Relaxed point defects in LiVO2 (P63/mmc)

Each is one defect in a periodic cell, named by the atoms that it adds and removes. Nearby atoms may have rearranged, and its site needn't be the most stable one. Unless it was free, the lattice is the bulk crystal's, which may come from another functional.

V in place of one Li atom (Li25O52V27, charge -3, atomic moments summing to 0.9 μB), loosely relaxed in r2SCAN:
104
Lattice="9.5084 -2.3527 0 6.7917 7.0582 0 0 0 10.0786" pbc="T T T"
Li 8.112 0.056 -0.001
Li 4.081 2.343 0.002
Li 6.791 2.354 0.01
Li 12.245 2.36 0.003
Li 5.416 4.643 0.017
Li 8.175 4.644 0.011
V 16.285 4.706 0.018
O 8.129 -1.51 1.278
O 1.365 0.833 1.27
O 4.069 0.773 1.297
O 6.78 0.785 1.299
O 9.507 0.794 1.286
O 12.213 0.774 1.275
O 5.423 3.107 1.285
O 8.162 3.112 1.282
O 10.902 3.126 1.273
O 13.607 3.143 1.292
O 6.794 5.436 1.262
O 9.495 5.49 1.291
O 12.217 5.49 1.294
V 4.061 -0.797 2.526
V 6.775 -0.773 2.531
V 9.505 -0.739 2.547
V 2.718 1.576 2.528
V 5.419 1.56 2.526
V 8.153 1.569 2.527
V 10.872 1.572 2.523
V 4.043 3.87 2.524
V 6.793 3.887 2.534
V 9.551 3.869 2.523
V 12.244 3.914 2.524
V 14.959 3.992 2.532
V 8.131 6.334 2.53
O 8.139 -1.529 3.777
O 1.358 0.815 3.773
O 4.068 0.77 3.756
O 6.781 0.785 3.755
O 9.508 0.805 3.766
O 12.211 0.771 3.77
O 5.427 3.114 3.769
O 8.158 3.122 3.768
O 10.9 3.125 3.768
O 13.6 3.125 3.758
O 6.788 5.502 3.756
O 9.503 5.472 3.756
O 12.219 5.484 3.754
Li 2.705 -0.021 5.032
Li 5.424 -0.009 5.044
Li 8.147 0.013 5.041
Li 10.864 0.003 5.041
Li 4.081 2.351 5.038
Li 6.794 2.352 5.031
Li 9.519 2.368 5.045
Li 12.249 2.356 5.029
Li 5.424 4.707 5.011
Li 8.164 4.707 5.023
Li 10.854 4.701 5.048
Li 13.578 4.681 5.024
Li 16.291 4.704 5.044
O 4.074 -0.781 6.319
O 6.776 -0.771 6.304
O 9.495 -0.771 6.306
O 10.875 1.544 6.309
O 2.754 1.581 6.298
O 5.441 1.56 6.325
O 8.153 1.567 6.322
O 4.083 3.915 6.326
O 6.793 3.878 6.301
O 9.52 3.924 6.327
O 12.229 3.913 6.32
O 14.917 3.914 6.308
O 8.115 6.29 6.303
V 8.121 -1.555 7.527
V 1.406 0.844 7.528
V 9.51 0.787 7.549
V 6.758 5.411 7.527
V 9.464 5.533 7.548
V 4.084 0.785 7.554
V 6.795 0.785 7.553
V 12.239 0.774 7.555
V 5.44 3.116 7.554
V 8.16 3.125 7.553
V 10.889 3.078 7.554
V 13.573 3.125 7.551
V 12.224 5.488 7.552
O 4.076 -0.781 8.788
O 6.787 -0.78 8.795
O 9.498 -0.773 8.786
O 10.871 1.542 8.8
O 2.744 1.572 8.806
O 5.441 1.558 8.79
O 8.153 1.567 8.784
O 4.083 3.915 8.785
O 6.792 3.888 8.799
O 9.512 3.923 8.785
O 12.227 3.912 8.787
O 14.922 3.915 8.784
O 8.12 6.284 8.797
Li 2.771 -0.011 10.072
Li 5.43 -0.004 10.076
Li 10.9 0.051 10.072
Li 9.522 2.359 10.074
Li 10.849 4.701 10.067
Li 13.516 4.706 10.073

V in place of one O atom (Li26O51V27, charge +1), loosely relaxed in r2SCAN:
104
Lattice="9.5084 -2.3527 0 6.7917 7.0582 0 0 0 10.0786" pbc="T T T"
Li 2.721 -0.008 0.002
Li 8.146 0.004 0.044
Li 10.88 0.002 0.041
Li 9.516 2.362 0.009
Li 13.575 4.701 0.011
Li 6.798 7.046 0.042
O 8.151 -1.565 1.332
O 1.354 0.783 1.334
O 4.057 0.778 1.288
O 6.785 0.782 1.288
O 9.51 0.782 1.332
O 12.223 0.789 1.293
O 5.431 3.139 1.263
O 8.162 3.129 1.289
O 10.869 3.139 1.306
O 13.585 3.152 1.291
O 6.796 5.489 1.293
O 9.51 5.487 1.304
O 12.221 5.489 1.303
V 4.07 -0.785 2.521
V 6.779 -0.78 2.521
V 2.717 1.573 2.52
V 5.408 1.578 2.483
V 8.144 1.573 2.517
V 10.873 1.577 2.526
V 4.089 3.938 2.49
V 6.797 3.902 2.487
V 9.512 3.921 2.522
V 12.226 3.928 2.523
V 14.942 3.92 2.521
V 8.153 6.265 2.525
V 9.507 -0.782 2.554
O 4.064 0.792 3.735
O 6.712 0.829 3.694
O 12.291 0.823 3.706
O 5.432 3.137 3.711
O 8.146 3.125 3.736
O 10.873 3.136 3.75
O 13.595 3.141 3.738
O 6.792 5.41 3.703
O 9.505 5.484 3.748
O 12.223 5.497 3.749
O 8.165 -1.553 3.81
O 1.339 0.793 3.811
O 9.504 0.765 3.809
Li 7.76 0.22 4.888
Li 11.236 0.198 4.919
Li 6.811 6.629 4.916
Li 5.337 -0.01 5.04
Li 4.15 2.343 5.033
Li 6.759 2.425 5.029
Li 12.263 2.43 5.044
Li 5.391 4.648 5.032
Li 8.207 4.627 5.041
Li 10.869 4.704 5.043
Li 2.71 -0.004 5.054
Li 9.527 2.346 5.054
Li 13.58 4.712 5.055
V 9.439 -0.763 5.983
O 4.072 -0.786 6.329
O 6.859 -0.776 6.334
O 8.181 1.497 6.329
O 10.855 1.517 6.34
O 2.671 1.575 6.332
O 5.439 1.561 6.32
O 4.078 3.921 6.321
O 6.8 3.919 6.32
O 9.512 3.91 6.331
O 12.235 3.924 6.331
O 14.986 3.966 6.337
O 8.118 6.307 6.334
V 5.439 3.133 7.547
V 4.072 0.779 7.556
V 6.786 0.784 7.571
V 12.24 0.785 7.57
V 8.159 3.125 7.557
V 10.875 3.135 7.563
V 13.59 3.137 7.559
V 6.8 5.472 7.571
V 9.512 5.482 7.56
V 12.226 5.486 7.562
V 8.139 -1.585 7.681
V 1.364 0.777 7.654
V 9.519 0.796 7.674
O 4.073 -0.786 8.778
O 6.758 -0.753 8.815
O 2.749 1.595 8.807
O 5.427 1.573 8.765
O 8.112 1.578 8.811
O 10.92 1.583 8.816
O 4.09 3.923 8.767
O 6.799 3.906 8.766
O 9.517 3.913 8.78
O 12.232 3.925 8.781
O 14.958 3.87 8.816
O 8.148 6.229 8.81
O 9.513 -0.787 8.901
Li 5.424 0.001 10.074
Li 6.789 2.346 10.064
Li 4.071 2.359 10.064
Li 12.236 2.359 10.077
Li 5.443 4.702 10.067
Li 8.156 4.698 10.073
Li 10.868 4.705 10.073

V in place of one O atom (Li26O51V27, charge -1, atomic moments summing to 1.9 μB), loosely relaxed in r2SCAN:
104
Lattice="9.5084 -2.3527 0 6.7917 7.0582 0 0 0 10.0786" pbc="T T T"
O 8.108 -1.592 1.269
O 1.32 0.763 1.336
O 4.042 0.76 1.276
O 6.76 0.774 1.267
O 9.475 0.764 1.332
O 12.173 0.765 1.296
O 5.391 3.121 1.26
O 8.132 3.114 1.29
O 10.834 3.139 1.297
O 13.537 3.117 1.272
O 6.764 5.466 1.269
O 9.475 5.478 1.306
O 12.184 5.474 1.281
V 4.039 -0.8 2.519
V 6.736 -0.798 2.482
V 9.441 -0.819 2.533
V 2.7 1.508 2.54
V 8.107 1.549 2.517
V 5.379 1.558 2.478
V 10.807 1.597 2.548
V 4.025 3.901 2.491
V 6.755 3.883 2.476
V 9.475 3.912 2.526
V 12.187 3.913 2.51
V 14.894 3.882 2.479
V 8.106 6.246 2.528
O 8.059 -1.619 3.71
O 6.686 0.794 3.679
O 12.208 0.774 3.735
O 5.39 3.124 3.708
O 8.105 3.104 3.744
O 13.552 3.116 3.723
O 6.732 5.389 3.682
O 12.196 5.482 3.734
O 4.058 0.762 3.757
O 10.837 3.152 3.775
O 9.464 5.473 3.764
O 1.196 0.737 3.904
O 9.395 0.686 3.886
Li 5.378 -0.004 5.031
Li 7.73 0.637 5.023
Li 4.101 2.347 5.044
Li 12.234 2.381 5.049
Li 6.679 2.556 5.047
Li 5.369 4.706 5.02
Li 13.499 4.674 5.001
Li 7.151 6.363 5.024
Li 2.75 0.02 5.076
Li 11.127 0.132 5.094
Li 9.575 2.332 5.082
Li 8.305 4.515 5.071
Li 10.877 4.72 5.059
V 9.001 -1.086 5.432
O 15.08 4.053 6.25
O 4.134 -0.775 6.33
O 6.972 -0.733 6.251
O 2.767 1.578 6.323
O 5.48 1.591 6.306
O 10.908 1.596 6.327
O 12.27 3.947 6.321
O 4.118 3.956 6.306
O 6.834 3.971 6.32
O 8.186 1.668 6.359
O 9.567 3.934 6.356
O 8.26 6.249 6.368
V 5.469 3.166 7.548
V 13.631 3.169 7.542
V 8.185 -1.55 7.639
V 1.417 0.787 7.565
V 4.122 0.801 7.557
V 6.834 0.829 7.57
V 9.542 0.825 7.564
V 12.271 0.805 7.555
V 8.193 3.176 7.592
V 10.918 3.155 7.572
V 6.854 5.51 7.579
V 9.579 5.5 7.592
V 12.282 5.508 7.551
O 4.132 -0.767 8.791
O 9.558 -0.759 8.795
O 6.801 -0.734 8.807
O 2.773 1.6 8.792
O 5.458 1.602 8.778
O 8.169 1.604 8.818
O 10.928 1.591 8.799
O 6.821 3.937 8.795
O 9.562 3.937 8.812
O 12.276 3.945 8.781
O 14.986 3.905 8.805
O 4.115 3.952 8.769
O 8.2 6.27 8.823
Li 5.438 4.71 10.044
Li 13.59 4.709 10.048
Li 0.024 -0.003 10.065
Li 2.722 0.014 10.06
Li 5.443 0.011 10.051
Li 8.16 0.019 10.063
Li 10.881 0.007 10.067
Li 9.526 2.346 10.066
Li 12.227 2.349 10.061
Li 4.066 2.363 10.052
Li 6.798 2.355 10.052
Li 8.163 4.709 10.071
Li 10.878 4.714 10.071

V in place of one O atom (Li26O51V27, charge -3), loosely relaxed in r2SCAN:
104
Lattice="9.5084 -2.3527 0 6.7917 7.0582 0 0 0 10.0786" pbc="T T T"
Li 5.438 -0.004 0.001
Li 8.156 4.709 0.002
Li 10.869 4.702 0.018
O 8.148 -1.562 1.315
O 1.332 0.789 1.334
O 4.046 0.78 1.281
O 6.773 0.775 1.275
O 9.51 0.763 1.33
O 12.229 0.791 1.264
O 5.429 3.133 1.257
O 8.154 3.109 1.283
O 10.863 3.126 1.297
O 13.583 3.154 1.279
O 6.78 5.478 1.263
O 9.491 5.48 1.298
O 12.209 5.491 1.296
V 4.04 -0.781 2.523
V 6.771 -0.777 2.525
V 8.134 1.538 2.53
V 10.886 1.539 2.525
V 2.69 1.596 2.518
V 5.402 1.576 2.486
V 4.084 3.934 2.49
V 6.797 3.904 2.486
V 9.505 3.898 2.525
V 12.215 3.926 2.521
V 14.953 3.924 2.514
V 8.109 6.266 2.53
V 9.486 -0.789 2.615
O 4.047 0.795 3.749
O 6.705 0.816 3.717
O 12.286 0.816 3.74
O 5.431 3.136 3.725
O 13.587 3.141 3.744
O 6.774 5.409 3.724
O 8.143 3.109 3.754
O 10.868 3.125 3.762
O 9.489 5.481 3.768
O 12.196 5.493 3.759
O 8.089 -1.573 3.88
O 9.504 0.731 3.957
O 1.275 0.812 4.005
Li 5.29 -0.036 5.037
Li 4.173 2.324 5.038
Li 6.757 2.506 5.038
Li 12.254 2.45 5.043
Li 5.35 4.662 5.028
Li 2.688 0.009 5.06
Li 11.348 0.242 5.137
Li 9.545 2.312 5.068
Li 8.278 4.577 5.054
Li 10.868 4.7 5.055
Li 13.574 4.716 5.066
Li 6.923 6.399 5.142
Li 7.559 0.408 5.161
V 9.363 -0.837 5.296
O 6.765 -0.77 6.318
O 2.793 1.57 6.324
O 5.462 1.571 6.327
O 8.136 1.638 6.332
O 10.921 1.615 6.322
O 4.093 3.922 6.324
O 6.807 3.941 6.332
O 12.24 3.931 6.342
O 14.96 3.905 6.301
O 8.22 6.209 6.343
O 4.087 -0.79 6.351
O 9.538 3.918 6.356
V 8.156 -1.566 7.517
V 1.374 0.792 7.482
V 9.532 0.783 7.479
V 4.098 0.784 7.58
V 6.805 0.791 7.585
V 12.25 0.787 7.573
V 5.449 3.141 7.57
V 8.167 3.148 7.588
V 10.889 3.142 7.585
V 13.599 3.137 7.571
V 6.812 5.494 7.583
V 9.537 5.484 7.596
V 12.233 5.489 7.584
O 9.524 -0.779 8.694
O 4.09 -0.78 8.821
O 6.793 -0.766 8.805
O 2.735 1.581 8.794
O 5.444 1.578 8.807
O 8.155 1.567 8.8
O 10.899 1.566 8.797
O 4.097 3.927 8.802
O 6.802 3.921 8.808
O 9.528 3.918 8.823
O 12.245 3.925 8.813
O 14.962 3.911 8.797
O 8.157 6.271 8.805
Li 9.516 -2.343 10.05
Li 10.865 -0.004 10.044
Li 2.703 0.01 10.065
Li 8.163 -0.004 10.053
Li 6.806 2.343 10.068
Li 9.519 2.326 10.064
Li 4.067 2.351 10.067
Li 12.226 2.351 10.077
Li 5.439 4.716 10.066
Li 13.605 4.717 10.062

O in place of one Li atom (Li25O53V26, charge -1), loosely relaxed in r2SCAN:
104
Lattice="9.5084 -2.3527 0 6.7917 7.0582 0 0 0 10.0786" pbc="T T T"
Li 2.492 -0.032 0.007
Li 13.807 4.677 0.005
O 6.795 5.796 0.248
O 4.071 0.808 1.313
O 6.793 0.805 1.306
O 9.508 0.792 1.301
O 12.232 0.807 1.304
O 5.451 3.183 1.322
O 8.133 3.181 1.318
O 10.863 3.162 1.291
O 13.614 3.172 1.335
O 9.48 5.523 1.338
O 12.229 5.513 1.31
O 8.133 -1.545 1.397
O 1.378 0.808 1.397
O 6.793 5.562 1.611
V 4.078 -0.759 2.533
V 6.785 -0.749 2.55
V 5.432 1.594 2.53
V 8.153 1.589 2.527
V 10.867 1.59 2.519
V 9.505 3.947 2.534
V 12.221 3.946 2.526
V 4.08 3.952 2.539
V 9.51 -0.761 2.559
V 2.724 1.604 2.551
V 6.793 3.907 2.609
V 14.899 3.983 2.646
V 8.194 6.335 2.646
O 10.864 3.154 3.74
O 8.132 -1.508 3.815
O 1.378 0.844 3.815
O 4.087 0.808 3.76
O 6.788 0.815 3.757
O 9.512 0.816 3.752
O 12.226 0.817 3.753
O 5.418 3.138 3.78
O 8.167 3.135 3.775
O 13.545 3.156 3.789
O 6.792 5.508 3.849
O 9.545 5.503 3.789
O 12.219 5.514 3.757
Li 5.435 0.012 5.047
Li 4.07 2.358 5.049
Li 9.514 2.357 5.04
Li 12.214 2.357 5.039
Li 10.875 4.71 5.038
Li 9.509 -2.332 5.065
Li 2.737 0.02 5.058
Li 8.149 0.022 5.054
Li 10.869 0.023 5.052
Li 6.79 2.348 5.052
Li 5.427 4.707 5.056
Li 8.155 4.706 5.054
Li 13.566 4.727 5.057
O 4.095 -0.781 6.309
O 6.787 -0.777 6.322
O 9.509 -0.774 6.305
O 2.722 1.57 6.322
O 5.431 1.557 6.324
O 8.147 1.559 6.317
O 10.866 1.564 6.318
O 4.062 3.903 6.305
O 6.789 3.904 6.291
O 9.517 3.904 6.299
O 12.21 3.922 6.303
O 14.929 3.923 6.269
O 8.163 6.275 6.269
V 8.151 -1.575 7.522
V 1.357 0.775 7.522
V 9.507 0.779 7.541
V 12.219 0.774 7.549
V 5.431 3.122 7.528
V 8.149 3.124 7.523
V 10.868 3.127 7.54
V 13.566 3.129 7.497
V 6.791 5.487 7.497
V 9.527 5.484 7.497
V 12.229 5.483 7.548
V 4.075 0.776 7.555
V 6.792 0.778 7.556
O 14.874 3.912 8.63
O 8.219 6.264 8.63
O 9.508 -0.782 8.727
O 6.791 3.885 8.707
O 4.073 -0.795 8.765
O 6.802 -0.796 8.777
O 2.704 1.556 8.776
O 5.43 1.568 8.781
O 8.153 1.567 8.773
O 10.864 1.562 8.774
O 4.071 3.918 8.757
O 9.512 3.92 8.752
O 12.23 3.911 8.758
Li 5.382 4.687 9.948
Li 8.209 4.689 9.947
Li 8.205 -0.096 10.077
Li 10.805 -0.099 10.076
Li 5.425 -0.01 10.075
Li 4.049 2.332 10.076
Li 9.511 2.342 10.067
Li 6.796 2.364 10.076
Li 12.217 2.359 10.067
Li 10.905 4.728 10.067

O in place of one Li atom (Li25O53V26, charge -3), loosely relaxed in r2SCAN:
104
Lattice="9.5084 -2.3527 0 6.7917 7.0582 0 0 0 10.0786" pbc="T T T"
Li 2.641 0.029 0.037
Li 5.438 4.733 0.03
Li 8.151 4.702 0.035
Li 13.639 4.733 0.028
O 4.07 0.786 1.303
O 6.791 0.778 1.306
O 9.506 0.769 1.298
O 12.229 0.782 1.305
O 5.442 3.145 1.338
O 8.139 3.142 1.335
O 10.86 3.138 1.295
O 13.597 3.137 1.325
O 9.487 5.491 1.324
O 12.222 5.489 1.298
O 8.133 -1.579 1.367
O 1.372 0.776 1.368
O 6.785 5.423 1.581
V 4.071 -0.783 2.529
V 6.788 -0.785 2.541
V 9.506 -0.799 2.54
V 2.717 1.57 2.543
V 5.432 1.564 2.535
V 8.15 1.558 2.531
V 10.865 1.565 2.516
V 4.075 3.923 2.546
V 9.505 3.921 2.541
V 12.223 3.922 2.526
V 6.791 3.894 2.633
V 14.941 3.92 2.602
V 8.144 6.273 2.601
O 9.512 0.78 3.747
O 10.866 3.13 3.743
O 12.217 5.489 3.748
O 8.141 -1.557 3.787
O 1.364 0.796 3.787
O 4.078 0.782 3.753
O 6.79 0.781 3.756
O 12.218 0.788 3.753
O 5.414 3.113 3.79
O 8.168 3.109 3.786
O 13.563 3.136 3.777
O 9.522 5.486 3.775
O 6.789 5.483 3.874
Li 5.443 0.016 5.046
Li 12.222 2.353 5.05
Li 10.859 4.709 5.04
Li 2.707 0.007 5.074
Li 8.161 0.006 5.06
Li 10.863 0.004 5.059
Li 4.081 2.369 5.064
Li 6.797 2.381 5.098
Li 9.505 2.36 5.061
Li 13.594 4.706 5.075
Li 5.48 4.731 5.169
Li 8.1 4.731 5.165
Li 6.792 7.026 5.151
O 4.108 -0.756 6.255
O 6.794 -0.754 6.276
O 9.515 -0.758 6.297
O 2.736 1.605 6.286
O 5.443 1.587 6.298
O 8.154 1.578 6.302
O 10.862 1.578 6.299
O 4.064 3.925 6.299
O 6.791 3.928 6.345
O 9.504 3.915 6.292
O 12.184 3.937 6.26
O 8.15 6.29 6.347
O 14.945 3.932 6.352
V 8.121 -1.523 7.53
V 1.404 0.839 7.527
V 4.098 0.808 7.525
V 6.796 0.8 7.535
V 9.511 0.792 7.534
V 12.228 0.81 7.538
V 5.428 3.139 7.549
V 8.151 3.135 7.548
V 10.841 3.144 7.527
V 13.494 3.152 7.493
V 9.593 5.504 7.485
V 12.23 5.516 7.509
V 6.803 5.626 7.922
O 8.531 6.433 8.641
O 4.14 -0.771 8.744
O 9.519 -0.752 8.731
O 12.155 3.935 8.746
O 14.571 4.065 8.653
O 6.778 -0.737 8.766
O 2.746 1.627 8.77
O 5.424 1.564 8.777
O 8.169 1.551 8.777
O 10.861 1.579 8.773
O 6.789 3.716 8.78
O 4.069 3.948 8.776
O 9.504 3.938 8.772
O 6.81 5.854 9.597
Li 8.22 -0.12 10.042
Li 10.813 -0.103 10.044
Li 5.434 0.002 10.038
Li 9.51 2.342 10.036
Li 4.074 2.37 10.043
Li 12.225 2.364 10.03
Li 10.854 4.727 10.023
Li 6.804 2.309 10.069

O in place of one Li atom (Li25O53V26, charge -2, atomic moments summing to 0.9 μB), loosely relaxed in r2SCAN:
104
Lattice="9.5084 -2.3527 0 6.7917 7.0582 0 0 0 10.0786" pbc="T T T"
Li 6.805 2.307 0.015
Li 13.647 4.728 0.047
Li 2.637 0.027 0.052
Li 5.427 4.717 0.061
Li 8.156 4.696 0.063
O 4.071 0.783 1.302
O 6.793 0.774 1.307
O 9.507 0.767 1.298
O 12.23 0.78 1.304
O 5.443 3.138 1.341
O 8.139 3.135 1.338
O 10.86 3.136 1.295
O 13.598 3.133 1.325
O 9.487 5.488 1.325
O 12.223 5.484 1.298
O 8.135 -1.584 1.366
O 1.372 0.772 1.367
O 6.787 5.418 1.577
V 4.071 -0.785 2.528
V 6.789 -0.79 2.54
V 9.509 -0.803 2.539
V 2.717 1.568 2.542
V 5.433 1.561 2.537
V 8.151 1.555 2.534
V 10.866 1.562 2.517
V 4.075 3.919 2.548
V 9.506 3.917 2.543
V 12.223 3.918 2.526
V 6.791 3.892 2.633
V 14.944 3.915 2.601
V 8.144 6.268 2.6
O 9.513 0.777 3.747
O 10.867 3.128 3.745
O 12.218 5.486 3.747
O 8.143 -1.561 3.785
O 1.365 0.793 3.786
O 4.078 0.779 3.754
O 6.792 0.777 3.757
O 12.219 0.786 3.754
O 5.417 3.111 3.795
O 8.167 3.107 3.79
O 13.564 3.134 3.777
O 9.522 5.484 3.775
O 6.79 5.479 3.877
Li 2.714 0.014 5.05
Li 5.443 0.015 5.027
Li 8.162 0.005 5.042
Li 10.863 0.007 5.042
Li 4.08 2.372 5.049
Li 9.508 2.361 5.046
Li 12.222 2.352 5.034
Li 10.855 4.709 5.023
Li 13.585 4.712 5.049
Li 6.797 2.375 5.081
Li 5.472 4.732 5.149
Li 8.107 4.732 5.145
Li 6.791 7.034 5.129
O 4.113 -0.75 6.259
O 9.517 -0.758 6.3
O 6.792 -0.749 6.279
O 2.74 1.614 6.288
O 5.443 1.589 6.303
O 8.155 1.577 6.307
O 10.863 1.584 6.303
O 4.077 3.937 6.314
O 9.49 3.925 6.306
O 12.175 3.941 6.264
O 8.166 6.3 6.347
O 6.791 3.937 6.385
O 14.925 3.942 6.351
V 8.119 -1.515 7.523
V 1.41 0.845 7.52
V 4.095 0.812 7.524
V 6.796 0.798 7.535
V 9.516 0.794 7.532
V 12.231 0.816 7.539
V 10.832 3.148 7.528
V 13.482 3.181 7.487
V 9.601 5.53 7.48
V 12.231 5.517 7.508
V 5.44 3.122 7.552
V 8.142 3.115 7.55
V 6.796 5.652 7.928
O 14.574 4.073 8.64
O 8.521 6.436 8.633
O 4.139 -0.766 8.736
O 9.52 -0.75 8.723
O 12.151 3.939 8.738
O 6.781 -0.737 8.757
O 8.17 1.547 8.77
O 2.745 1.63 8.762
O 5.424 1.56 8.772
O 10.862 1.585 8.767
O 6.793 3.705 8.769
O 9.493 3.947 8.764
O 4.077 3.96 8.767
O 6.8 5.824 9.593
Li 12.222 2.36 10.049
Li 10.854 4.725 10.043
Li 8.222 -0.125 10.062
Li 10.812 -0.105 10.063
Li 5.435 0 10.057
Li 9.509 2.34 10.057
Li 4.072 2.371 10.061

O in place of one V atom (Li26O53V25, charge +1), loosely relaxed in r2SCAN:
104
Lattice="9.5084 -2.3527 0 6.7917 7.0582 0 0 0 10.0786" pbc="T T T"
Li 0.125 0.044 0.029
Li 8.261 0.09 0.034
Li 5.436 4.721 0
Li 10.816 -0.037 0.111
O 7.734 -1.833 1.205
O 1.646 0.706 1.259
O 12.193 0.75 1.331
O 4.181 0.781 1.326
O 6.877 0.75 1.332
O 9.564 1.07 1.258
O 5.448 3.138 1.314
O 13.539 3.059 1.342
O 8.128 3.202 1.315
O 10.88 3.19 1.325
O 9.53 5.485 1.318
O 12.184 5.481 1.34
O 6.779 5.569 1.332
O 8.876 -1.153 1.66
V 4.095 -0.786 2.537
V 2.771 1.492 2.522
V 5.51 1.567 2.532
V 8.225 1.627 2.518
V 10.813 1.627 2.522
V 4.05 3.871 2.535
V 12.203 3.906 2.549
V 6.785 3.972 2.529
V 9.5 3.957 2.531
V 8.212 6.333 2.517
V 6.777 -0.862 2.569
V 14.85 3.908 2.577
O 1.509 0.728 3.729
O 12.181 0.742 3.718
O 4.149 0.786 3.742
O 6.874 0.772 3.73
O 9.514 0.94 3.73
O 5.451 3.136 3.747
O 8.136 3.185 3.734
O 9.518 5.499 3.739
O 6.802 5.551 3.732
O 7.925 -1.719 3.832
O 13.543 3.059 3.757
O 10.857 3.161 3.75
O 12.187 5.483 3.759
Li 10.816 -0.034 4.944
Li 9.5 -2.293 4.961
Li 8.205 -0.047 4.957
Li 2.728 0.005 5.073
Li 5.468 0 5.072
Li 4.07 2.347 5.061
Li 6.81 2.342 5.061
Li 12.199 2.312 5.066
Li 9.495 2.36 5.07
Li 5.439 4.707 5.069
Li 8.135 4.738 5.061
Li 10.854 4.707 5.074
Li 13.541 4.668 5.117
O 4.078 -0.783 6.335
O 6.791 -0.786 6.345
O 9.509 -0.786 6.33
O 2.72 1.568 6.338
O 5.439 1.567 6.34
O 8.149 1.567 6.342
O 10.863 1.563 6.335
O 4.074 3.913 6.337
O 6.791 3.923 6.34
O 9.502 3.925 6.334
O 12.216 3.911 6.334
O 14.941 3.913 6.346
O 8.149 6.278 6.34
V 8.152 -1.572 7.56
V 1.361 0.786 7.558
V 4.079 0.784 7.56
V 6.797 0.778 7.562
V 9.509 0.78 7.556
V 12.221 0.777 7.559
V 5.434 3.133 7.564
V 8.148 3.138 7.56
V 10.858 3.129 7.553
V 13.581 3.125 7.557
V 6.791 5.491 7.562
V 9.508 5.492 7.558
V 12.223 5.487 7.556
O 4.085 -0.788 8.784
O 6.793 -0.789 8.783
O 9.511 -0.785 8.788
O 2.723 1.57 8.778
O 5.439 1.566 8.789
O 8.151 1.572 8.783
O 10.864 1.567 8.775
O 4.071 3.918 8.788
O 6.792 3.925 8.788
O 9.506 3.93 8.782
O 12.204 3.906 8.776
O 14.94 3.916 8.782
O 8.155 6.277 8.782
Li 13.491 4.635 9.893
Li 2.799 -0.005 10.031
Li 9.516 2.422 10.027
Li 5.495 -0.001 10.076
Li 4.071 2.347 10.069
Li 12.196 2.3 10.071
Li 6.798 2.361 10.068
Li 8.138 4.733 10.067
Li 10.857 4.714 10.064

O in place of one V atom (Li26O53V25, charge -1, atomic moments summing to 1.8 μB), loosely relaxed in r2SCAN:
104
Lattice="9.5084 -2.3527 0 6.7917 7.0582 0 0 0 10.0786" pbc="T T T"
Li 5.488 0.002 0.032
Li 4.057 2.346 0.024
Li 12.193 2.305 0.019
Li 6.798 2.354 0.027
Li 9.509 2.374 0.006
Li 5.443 4.706 0.016
Li 8.15 4.704 0.014
Li 10.862 4.698 0.013
Li 8.223 0.032 0.094
Li 10.784 -0.062 0.175
O 7.738 -1.605 1.226
O 1.697 0.695 1.243
O 4.172 0.788 1.326
O 12.206 0.776 1.325
O 9.503 0.965 1.277
O 5.434 3.149 1.311
O 13.553 3.11 1.306
O 8.134 3.177 1.314
O 10.868 3.166 1.311
O 6.796 5.465 1.283
O 9.532 5.471 1.305
O 12.179 5.489 1.332
O 6.822 0.797 1.357
O 9.163 -1.547 1.571
V 4.072 -0.786 2.546
V 2.771 1.534 2.533
V 8.203 1.612 2.541
V 10.811 1.591 2.529
V 4.06 3.922 2.532
V 9.502 3.945 2.532
V 12.205 3.91 2.543
V 6.784 3.965 2.524
V 14.877 3.98 2.509
V 8.209 6.341 2.496
V 6.701 -0.777 2.608
V 5.466 1.599 2.553
O 1.484 0.729 3.731
O 12.202 0.778 3.74
O 9.499 5.493 3.746
O 6.789 5.568 3.705
O 7.966 -1.633 3.779
O 4.123 0.791 3.774
O 6.817 0.815 3.776
O 9.499 0.914 3.769
O 13.559 3.114 3.752
O 5.437 3.174 3.764
O 8.133 3.194 3.754
O 10.856 3.156 3.758
O 12.16 5.475 3.796
Li 9.492 -2.256 4.888
Li 8.21 -0.032 4.913
Li 10.801 -0.032 4.895
Li 2.718 0.013 5.036
Li 12.201 2.326 5.037
Li 4.063 2.361 5.041
Li 6.804 2.359 5.047
Li 9.497 2.355 5.042
Li 5.438 4.739 5.03
Li 8.13 4.748 5.029
Li 5.449 0.009 5.065
Li 10.85 4.702 5.053
Li 13.56 4.691 5.057
O 4.078 -0.785 6.338
O 6.79 -0.785 6.345
O 9.51 -0.786 6.331
O 2.723 1.57 6.338
O 5.438 1.571 6.342
O 8.149 1.569 6.347
O 10.866 1.565 6.343
O 4.075 3.919 6.339
O 6.791 3.923 6.336
O 9.505 3.92 6.336
O 12.221 3.913 6.339
O 14.941 3.918 6.343
O 8.154 6.273 6.336
V 8.153 -1.57 7.558
V 1.364 0.785 7.553
V 4.08 0.783 7.562
V 6.797 0.779 7.565
V 9.509 0.777 7.561
V 12.222 0.777 7.562
V 5.435 3.134 7.565
V 8.149 3.133 7.562
V 10.862 3.128 7.561
V 13.584 3.129 7.561
V 6.795 5.489 7.555
V 9.513 5.485 7.556
V 12.227 5.485 7.559
O 4.088 -0.791 8.785
O 6.791 -0.788 8.781
O 9.513 -0.791 8.783
O 2.725 1.567 8.776
O 5.438 1.567 8.793
O 8.148 1.567 8.788
O 10.866 1.563 8.781
O 4.074 3.918 8.791
O 6.793 3.922 8.785
O 9.508 3.921 8.786
O 12.214 3.909 8.784
O 14.948 3.919 8.786
O 8.165 6.266 8.773
Li 2.819 -0.022 10.043
Li 13.512 4.624 9.983
Li 6.93 7.017 10.051
